Relaxed surfaces of Sn3Zn3Sb6O16 (Pccm)

Miller indices refer to the conventional cell with roughly a = 12.1 Å, b = 12.0 Å, c = 6.0 Å. A slab's termination, or an adsorbate's site, needn't be the most stable one. Unless it was free, the lattice is the bulk crystal's, which may come from another functional.

A (100) slab (32 O, 12 Sb, 6 Sn and 6 Zn atoms), relaxed in r2SCAN with the first 24 atoms held:
56
Lattice="6.0411 0 0 0 12.1209 0 0 0 25.5716" pbc="T T F"
O 1.51 6.06 10.652
O 4.531 6.06 10.652
Sb 3.021 5.122 11.604
Sb 0 6.999 11.604
Sn 3.021 1.171 11.827
Sn 0 10.95 11.827
O 1.51 0 12.528
O 4.531 0 12.528
O 0 5.791 13.123
O 3.021 6.33 13.123
Sb 0 2.975 13.601
Sb 3.021 9.146 13.601
O 3.021 1.501 14.216
O 0 10.62 14.216
Zn 1.51 0 14.542
Zn 4.531 0 14.542
O 1.51 3.917 14.542
O 4.531 3.917 14.542
Zn 1.51 6.06 14.542
Zn 4.531 6.06 14.542
O 1.51 8.204 14.542
O 4.531 8.204 14.542
O 0 1.501 14.867
O 3.021 10.62 14.867
O 3.021 0.436 7.229
O 0 11.685 7.229
Sb 3.021 2.975 7.356
Sb 0 9.146 7.356
O 0 4.726 8.263
O 3.021 7.395 8.263
O 1.466 2.217 8.44
O 4.575 2.217 8.44
O 3.021 4.648 8.41
O 0 7.473 8.41
O 1.555 9.904 8.44
O 4.487 9.904 8.44
Sn 1.51 0 8.489
Sn 4.531 0 8.489
Zn 1.51 6.06 8.538
Zn 4.531 6.06 8.538
Sb 0 3.18 9.441
Sb 3.021 8.941 9.441
O 0 0.255 9.849
O 3.021 11.865 9.849
Sb 3.021 3.006 15.494
Sb 0 9.115 15.494
O 3.021 5.753 15.902
O 0 6.368 15.902
O 1.51 0 16.552
O 4.531 0 16.552
Sn 0 1.253 17.109
Sn 3.021 10.868 17.109
Sb 0 5.194 17.483
Sb 3.021 6.927 17.483
O 1.51 6.06 18.387
O 4.531 6.06 18.387

A (111) slab (96 O, 36 Sb, 18 Sn and 18 Zn atoms), relaxed in r2SCAN with the first 62 atoms held:
168
Lattice="13.5429 0 0 2.6948 13.2735 0 0 0 28.402" pbc="T T F"
O 6.098 1.432 11.382
O 9.364 5.697 11.371
O 3.973 12.327 11.386
O 12.869 3.146 12.146
O 4.179 5.374 12.093
O 7.445 9.639 12.082
O 12.264 12.018 12.078
O 11.982 0.166 12.181
O 6.531 6.88 12.2
O 9.395 12.092 12.393
O 1.344 5.56 12.476
Sb 10.747 10.718 12.518
Sb 2.663 4.136 12.561
Sb 9.533 4.116 12.606
Sb 4.143 10.684 12.594
Zn 6.098 4.985 12.967
Zn 12.869 4.985 12.967
Zn 7.445 11.622 12.967
Sn 14.217 11.622 12.967
Sn 14.591 7.802 13.315
Sb 7.612 8.048 13.311
Sb 6.264 1.581 13.387
O 5.183 3.188 13.514
Sn 13.244 1.743 13.573
O 13.33 9.89 13.558
O 10.852 5.005 13.722
O 5.495 11.509 13.7
O 8.016 4.595 13.84
O 12.869 6.824 13.787
O 4.75 0.331 13.851
O 2.626 11.225 13.855
O 10.917 10.917 14.547
O 11.522 2.045 14.615
O 2.832 4.273 14.562
O 6.098 8.538 14.551
O 13.539 3.864 14.68
O 8.048 10.633 14.702
Sn 11.147 7.126 14.829
O 13.756 12.252 14.844
O 5.665 5.681 14.888
Sb 4.584 7.288 15.015
Sb 3.237 0.821 15.091
Sn 9.8 1.067 15.087
Zn 4.75 3.884 15.435
Zn 11.522 3.884 15.435
Zn 6.098 10.521 15.435
Sn 12.869 10.521 15.435
Sb 8.185 4.733 15.841
Sb 1.316 4.753 15.796
Sb 9.4 11.458 15.808
O 9.504 3.308 15.926
Sb 2.796 11.424 15.884
O 4.148 10.05 16.009
O 4.318 1.989 16.202
O 12.409 8.703 16.221
O 6.669 3.494 16.309
O 11.522 5.723 16.256
O 14.822 10.124 16.324
O 6.098 12.503 16.32
O 1.484 3.172 17.031
O 4.75 7.436 17.02
O 9.57 9.816 17.016
O 1.515 1.911 7.032
O 1.601 4.955 7.034
O 3.619 7.112 7.07
O 12.098 1.023 7.195
O 9.112 8.946 7.201
O 9.274 1.026 7.419
Sb 13.221 5.063 7.434
O 6.037 7.884 7.443
O 7.454 11.398 7.361
Sb 4.26 0.014 7.463
Sb 5.285 6.092 7.52
Sn 4.042 9.137 7.471
Sb 13.373 13.005 7.528
Sb 9.319 10.749 7.723
Sb 8.765 4.162 7.848
Sn 0.367 0.691 7.945
Zn 7.932 7.704 7.926
Zn 2.037 6.771 8.125
Zn 7.657 0.882 8.346
Sn 2.256 3.423 8.288
O 7.678 5.716 8.332
O 13.604 6.663 8.487
O 2.608 12.142 8.595
O 5.757 0.484 8.659
O 10.322 4.885 8.819
O 5.477 13.181 8.837
O 13.72 3.825 8.947
O 7.674 2.842 9.01
O 2.605 8.652 8.958
O 5.217 6.164 9.531
O 13.621 13.037 9.632
O 8.809 10.661 9.686
Sn 14.335 9.395 9.752
O 13.695 1.24 9.909
O 2.444 5.825 9.871
O 7.968 7.954 9.895
O 10.789 12.963 9.876
Sb 5.99 3.065 10.147
Sb 10.724 6.375 10.105
Sb 7.104 9.692 10.136
Sn 12.188 3.006 10.231
Zn 7.296 6.161 10.478
Zn 14.086 6.154 10.519
Zn 8.868 12.699 10.503
Sn 15.597 12.712 10.458
Sb 2.849 0.272 10.796
O 12.244 5.379 10.841
Sb 3.832 6.864 10.79
Sb 9.53 0.436 10.941
O 6.918 12.209 11.074
O 6.972 4.289 11.259
O 14.231 7.993 11.255
O 15.136 10.888 11.266
O 10.16 0.876 17.147
O 3.876 4.58 17.143
O 11.95 11.254 17.136
O 6.625 9.933 17.328
Sb 14.861 8.433 17.461
Sb 7.017 2.005 17.612
O 12.147 3.49 17.561
Sb 7.999 8.597 17.606
Zn 3.552 2.708 17.924
Zn 10.305 2.715 17.883
Zn 4.674 9.443 17.899
Sn 11.489 9.431 17.944
Sn 12.203 5.863 18.171
Sb 13.667 2.494 18.297
Sb 4.858 5.803 18.255
Sb 6.439 12.45 18.266
O 2.88 0.915 18.507
O 8.404 3.044 18.531
O 10.696 7.629 18.493
O 2.754 9.179 18.526
O 4.734 11.481 18.716
Sn 12.751 12.747 18.65
O 13.465 9.105 18.77
O 5.631 2.705 18.871
O 8.243 0.217 19.444
O 3.174 6.027 19.392
O 10.671 5.044 19.455
O 14.069 3.984 19.583
O 8.066 8.961 19.565
O 5.091 8.385 19.743
O 10.935 10 19.807
O 10.787 2.205 19.915
O 3.17 3.152 20.07
Sn 8.592 5.446 20.114
Zn 3.191 7.987 20.056
Zn 8.811 2.098 20.277
Zn 2.917 1.165 20.476
Sn 10.481 8.177 20.457
Sb 2.083 4.707 20.554
Sb 4.224 11.394 20.679
Sb 5.563 2.777 20.882
Sb 6.588 8.854 20.939
Sb 13.713 9.138 20.874
Sn 9.501 13.006 20.931
O 4.811 0.985 20.959
Sb 11.17 3.806 20.969
O 15.117 7.842 20.983
O 6.089 10.744 21.041
O 12.293 7.846 21.207
O 4.431 13.196 21.201
O 7.229 1.757 21.332
O 9.247 3.914 21.368
O 9.333 6.958 21.37

A (111) slab (160 O, 60 Sb, 30 Sn and 30 Zn atoms), relaxed in r2SCAN with the first 62 atoms held:
280
Lattice="13.5429 0 0 2.6948 13.2735 0 0 0 38.2778" pbc="T T F"
O 6.669 3.494 16.309
O 14.822 10.124 16.324
O 6.098 12.503 16.32
O 1.484 3.172 17.031
O 4.75 7.436 17.02
O 9.57 9.816 17.016
O 10.174 0.944 17.084
O 3.836 4.677 17.138
O 11.982 11.237 17.119
O 6.7 9.89 17.331
O 12.192 3.358 17.414
Sb 6.838 1.914 17.544
Sb 13.511 1.934 17.499
Sb 8.053 8.516 17.456
Sb 14.991 8.482 17.532
Zn 3.403 2.783 17.904
Zn 10.174 2.783 17.904
Zn 4.75 9.419 17.904
Sn 11.522 9.419 17.904
Sb 4.917 5.845 18.249
Sn 11.896 5.599 18.253
Sb 6.264 12.652 18.325
O 2.488 0.986 18.452
O 10.635 7.688 18.496
Sn 13.244 12.814 18.51
O 2.8 9.307 18.638
O 8.157 2.802 18.66
O 10.174 4.622 18.725
O 5.322 2.393 18.778
O 13.474 9.023 18.793
O 4.75 11.402 18.789
O 13.68 2.071 19.5
O 3.403 6.335 19.489
O 8.222 8.714 19.485
O 10.844 1.662 19.618
O 5.353 8.43 19.64
O 11.522 13.116 19.553
O 2.97 3.478 19.826
Sn 8.453 4.924 19.767
O 11.061 10.05 19.782
Sb 1.889 5.085 19.953
Sb 3.237 11.892 20.029
Sn 9.8 12.138 20.025
Zn 2.056 1.681 20.373
Zn 8.827 1.681 20.373
Zn 3.403 8.318 20.373
Sn 10.174 8.318 20.373
Sb 12.164 2.55 20.734
Sb 6.705 9.256 20.746
Sb 5.49 2.53 20.779
Sb 13.644 9.222 20.822
O 6.81 1.106 20.863
O 14.996 7.847 20.947
O 4.318 13.06 21.14
O 3.974 1.292 21.247
O 8.827 3.52 21.194
O 9.714 6.5 21.159
O 12.127 7.922 21.262
O 3.403 10.301 21.258
O 12.333 0.97 21.969
O 2.056 5.234 21.958
O 6.875 7.613 21.954
O 1.537 1.858 7.005
O 1.53 4.89 6.993
O 3.578 7.046 7.038
O 12.105 1.008 7.183
O 9.136 8.946 7.333
Sb 13.156 4.954 7.422
Sn 3.949 9.091 7.408
O 7.558 11.417 7.421
Sb 4.352 0.03 7.504
O 9.296 1.115 7.504
O 5.958 7.914 7.491
Sb 13.342 13.034 7.522
Sb 5.261 6.094 7.562
Sb 9.397 10.745 7.842
Sn 0.375 0.64 7.899
Sb 8.676 4.239 7.882
Zn 7.843 7.803 8.023
Zn 1.968 6.71 8.069
Sn 2.249 3.39 8.255
O 7.623 5.809 8.411
O 13.521 6.575 8.441
Zn 7.696 0.961 8.458
O 2.666 12.062 8.502
O 5.807 0.523 8.734
O 10.211 4.816 8.945
O 2.517 8.585 8.891
O 5.563 13.156 8.851
O 13.706 3.756 8.952
O 7.631 2.931 9.059
O 5.143 6.19 9.574
O 13.671 12.965 9.602
Sn 14.26 9.356 9.669
O 2.375 5.762 9.81
O 8.845 10.705 9.797
O 13.744 1.129 9.875
O 7.843 8.07 9.996
O 10.849 13.011 9.956
Sb 10.665 6.368 10.126
Sb 5.951 3.176 10.187
Sb 7.068 9.859 10.217
Sn 12.234 2.893 10.275
Sn 15.676 12.566 10.385
Zn 13.996 6.066 10.45
Zn 7.156 6.287 10.536
Zn 8.937 12.778 10.586
Sb 2.869 0.269 10.796
Sb 3.69 6.818 10.803
O 12.144 5.313 10.859
Sb 9.667 0.369 11.002
O 14.072 7.935 11.14
O 7.003 12.286 11.146
O 15.18 10.745 11.188
O 6.909 4.418 11.31
O 4.072 12.207 11.305
O 6.151 1.572 11.403
O 9.281 5.893 11.476
O 12.083 -0.001 12.087
O 13.079 3.077 12.121
O 4.034 5.308 12.102
O 12.361 11.886 12.07
O 7.313 9.761 12.197
O 6.345 6.983 12.28
O 1.208 5.479 12.36
Sb 10.773 10.678 12.504
O 9.488 12.111 12.463
Sb 2.544 4.065 12.551
Sb 9.421 4.214 12.572
Sb 4.256 10.641 12.618
Zn 12.792 4.93 12.925
Sn 14.291 11.495 12.918
Zn 5.968 5.07 13.014
Zn 7.518 11.703 13.067
Sn 14.536 7.775 13.169
Sb 7.566 8.093 13.297
Sb 6.299 1.666 13.415
O 5.159 3.222 13.551
O 13.391 9.797 13.562
Sn 13.277 1.723 13.652
O 10.837 4.966 13.691
O 12.854 6.784 13.738
O 5.509 11.567 13.746
O 2.666 11.144 13.812
O 4.82 0.368 13.889
O 7.972 4.671 13.87
O 11.47 2.037 14.534
O 2.751 4.282 14.545
O 10.959 10.857 14.54
O 6.128 8.561 14.632
O 13.497 3.812 14.682
O 8.081 10.668 14.744
Sn 11.131 7.086 14.786
O 13.801 12.192 14.785
O 5.6 5.708 14.913
Sb 4.566 7.347 15.023
Sb 3.258 0.824 15.085
Sn 9.791 1.026 15.082
Zn 4.711 3.904 15.446
Zn 11.475 3.862 15.422
Sn 12.887 10.495 15.426
Zn 6.123 10.54 15.462
Sb 1.257 4.743 15.794
Sb 2.794 11.418 15.847
Sb 9.472 11.465 15.818
O 9.487 3.295 15.915
Sb 8.181 4.737 15.869
O 4.147 10.05 16.012
O 4.312 1.999 16.213
O 11.521 5.703 16.242
O 12.419 8.694 16.23
O 9.277 9.043 22.048
O 10.176 12.034 22.036
O 1.146 2.465 22.065
O 4.006 7.687 22.266
O 9.515 1.169 22.363
Sb 5.359 6.32 22.431
Sb 13.515 13.001 22.409
Sb 12.224 6.272 22.46
Sb 6.896 12.994 22.484
Zn 0.748 0.56 22.832
Zn 2.031 7.198 22.816
Zn 7.527 0.602 22.856
Sn 8.81 7.242 22.852
Sn 9.21 3.438 23.196
Sb 2.2 3.64 23.193
Sb 3.587 10.391 23.254
O 2.554 12.029 23.364
O 7.895 5.546 23.493
O 13.615 7.069 23.534
Sn 10.565 10.652 23.492
O 5.505 0.652 23.595
O 2.025 9.177 23.646
O 2.707 0.182 23.733
O 7.532 2.427 23.743
O 10.737 6.881 23.738
O 14.181 4.096 24.388
O 13.724 13.066 24.407
O 2.645 6.17 24.532
O 5.488 6.594 24.466
O 8.842 10.953 24.54
Sn 5.724 2.741 24.626
O 10.86 12.771 24.587
O 0.3 1.242 24.727
O 8.305 7.94 24.716
Sb 12.703 2.798 24.863
Sb 14.13 9.644 24.981
Sn 7.16 9.963 25.109
Zn 14.178 6.034 25.211
Zn 15.729 12.667 25.264
Sn 7.406 6.242 25.36
Zn 8.904 12.808 25.353
Sb 9.581 0.25 25.706
Sb 2.914 0.399 25.726
Sb 3.898 7.097 25.66
O 12.209 5.626 25.814
Sb 10.924 7.059 25.774
O 6.945 12.259 25.917
O 15.351 10.755 25.998
O 14.384 7.976 26.081
O 5.923 1.387 26.157
O 6.918 4.465 26.19
O 9.335 5.852 26.208
O 4.119 12.43 26.176
O 12.416 11.844 26.802
O 12.85 2.892 26.875
O 12.093 0.046 26.968
O 4.081 5.53 26.972
O 1.15 5.452 27.132
O 6.516 6.992 27.089
O 7.625 9.803 27.138
Sb 9.335 4.095 27.276
O 9.552 12.425 27.418
Sb 2.59 4.195 27.482
Sb 4.463 10.919 27.475
Zn 12.759 4.959 27.692
Zn 14.541 11.45 27.741
Zn 7.701 11.671 27.828
Sn 6.02 5.172 27.893
Sn 6.767 1.571 28.003
Sb 13.051 1.288 28.091
Sb 14.629 7.879 28.06
Sb 11.031 11.369 28.151
O 10.847 4.726 28.322
O 13.854 9.667 28.282
O 5.257 3.335 28.403
O 12.851 7.032 28.481
O 5.779 11.975 28.468
Sn 7.436 8.381 28.608
O 8.026 4.772 28.676
O 3.01 11.547 28.704
O 11.371 1.532 29.219
O 5.296 0.708 29.326
O 11.485 12.921 29.333
O 2.591 4.581 29.426
O 5.637 9.153 29.387
O 13.194 3.941 29.544
Zn 11.305 3.503 29.82
O 5.488 5.675 29.776
O 8.175 11.162 29.837
O 14.073 11.929 29.867
Sn 3.21 1.073 30.023
Zn 6.185 11.028 30.208
Zn 13.853 9.934 30.255
Sb 10.326 0.225 30.396
Sn 5.084 3.824 30.379
Sb 12.299 6.992 30.435
Sb 2.892 11.643 30.716
O 9.705 3.349 30.774
Sb 1.107 4.434 30.774
Sb 8.355 4.703 30.756
O 2.196 9.824 30.786
O 14.139 6.32 30.857
Sn 4.205 8.646 30.87
O 12.561 8.792 30.945
Sb 8.54 12.784 30.856
O 6.897 3.456 31.095
O 4.575 10.691 31.24
O 3.922 2.606 31.273
O 6.623 12.848 31.284

A (010) slab (32 O, 12 Sb, 6 Sn and 6 Zn atoms), relaxed in r2SCAN with the first 16 atoms held:
56
Lattice="6.0411 0 0 0 12.1224 0 0 0 28.1363" pbc="T T F"
Sn 0 3.347 12.228
Sn 3.021 8.775 12.228
O 0 5.735 12.558
O 3.021 6.387 12.558
O 1.51 0 13.238
O 4.531 0 13.238
Sb 3.021 5.121 14.032
Sb 0 7.002 14.032
Sb 3.021 1.008 14.18
Sb 0 11.114 14.18
O 1.51 6.061 14.974
O 4.531 6.061 14.974
O 0 0.196 15.691
O 3.021 11.926 15.691
Sb 0 3.124 16.178
Sb 3.021 8.999 16.178
O 1.51 6.061 7.11
O 4.531 6.061 7.11
Sb 0 5.176 7.997
Sb 3.021 6.947 7.997
O 3.021 5.729 9.569
O 0 6.393 9.569
Sn 3.021 3.451 9.801
Sn 0 8.671 9.801
O 0 1.23 10.62
O 3.021 10.892 10.62
Zn 1.51 6.061 11.019
Zn 4.531 6.061 11.019
Sn 1.51 0 11.129
Sn 4.531 0 11.129
O 1.527 4.045 11.089
O 4.514 4.045 11.089
O 1.494 8.078 11.089
O 4.547 8.078 11.089
O 3.021 1.341 11.336
O 0 10.781 11.336
Zn 1.51 0 17.137
Zn 4.531 0 17.137
O 1.53 2.212 17.104
O 4.511 2.212 17.104
Zn 1.51 6.061 17.067
Zn 4.531 6.061 17.067
O 1.49 9.91 17.104
O 4.551 9.91 17.104
O 3.021 4.699 17.159
O 0 7.424 17.159
O 0 4.696 17.332
O 3.021 7.427 17.332
Sb 3.021 3.025 18.177
Sb 0 9.098 18.177
O 3.021 0.236 18.472
O 0 11.886 18.472
Sb 0 0.906 20.079
Sb 3.021 11.216 20.079
O 1.51 0 20.941
O 4.531 0 20.941
